Relaxed structures from a DFT study of gaseous MoCp(CO)2(NO); name: dicarbonyl(cyclopentadienyl)(nitrosyl)molybdenum

They can include metastable forms and fragments. An ion may have rearranged or come apart. Learned potentials proposed many of the starting structures.

The neutral form of MoCp(CO)2(NO) (7 C, 5 H, 1 Mo, 1 N and 3 O atoms, singlet), relaxed in ωB97X-D3(BJ):
17
pbc="F F F"
Mo 0.508 -0.336 0.354
C -1.791 0.036 0.322
C -1.444 -0.538 -0.936
C -0.608 0.398 -1.621
C -0.437 1.53 -0.791
C -1.164 1.313 0.421
H -2.431 -0.42 1.076
H -1.787 -1.496 -1.325
H -0.173 0.26 -2.611
H 0.153 2.415 -1.031
H -1.256 2.015 1.249
C 1.73 -1.532 -0.669
O 2.404 -2.236 -1.271
C 2.081 0.721 0.972
O 2.964 1.35 1.343
N 0.617 -1.396 1.788
O 0.637 -2.083 2.729

The cation of MoCp(CO)2(NO) (7 C, 5 H, 1 Mo, 1 N and 3 O atoms, charge +1, doublet), relaxed in ωB97X-D3(BJ):
17
pbc="F F F"
Mo 0.557 -0.263 0.315
C -1.747 -0.211 0.186
C -1.267 -0.602 -1.095
C -0.516 0.484 -1.644
C -0.532 1.542 -0.694
C -1.287 1.117 0.442
H -2.369 -0.812 0.849
H -1.46 -1.559 -1.584
H -0.043 0.507 -2.626
H -0.064 2.52 -0.82
H -1.509 1.712 1.327
C 1.602 -1.924 -0.463
O 2.134 -2.827 -0.879
C 2.237 0.949 0.703
O 3.116 1.615 0.931
N 0.612 -0.926 1.991
O 0.535 -1.32 3.061

The anion of MoCp(CO)2(NO) (7 C, 5 H, 1 Mo, 1 N and 3 O atoms, charge -1, doublet), relaxed in ωB97X-D3(BJ):
17
pbc="F F F"
Mo -0.651 -0.199 0.145
C 1.647 -0.716 -0.239
C 1.615 0.025 0.977
C 1.149 1.336 0.679
C 0.894 1.402 -0.721
C 1.23 0.143 -1.297
H 1.958 -1.755 -0.344
H 1.866 -0.357 1.966
H 0.98 2.136 1.399
H 0.526 2.275 -1.261
H 1.159 -0.122 -2.351
C -2.187 0.365 -0.878
O -3.11 0.678 -1.527
C -1.373 -1.919 -0.346
O -1.816 -2.95 -0.684
N -1.516 -0.116 1.824
O -2.369 -0.226 2.66
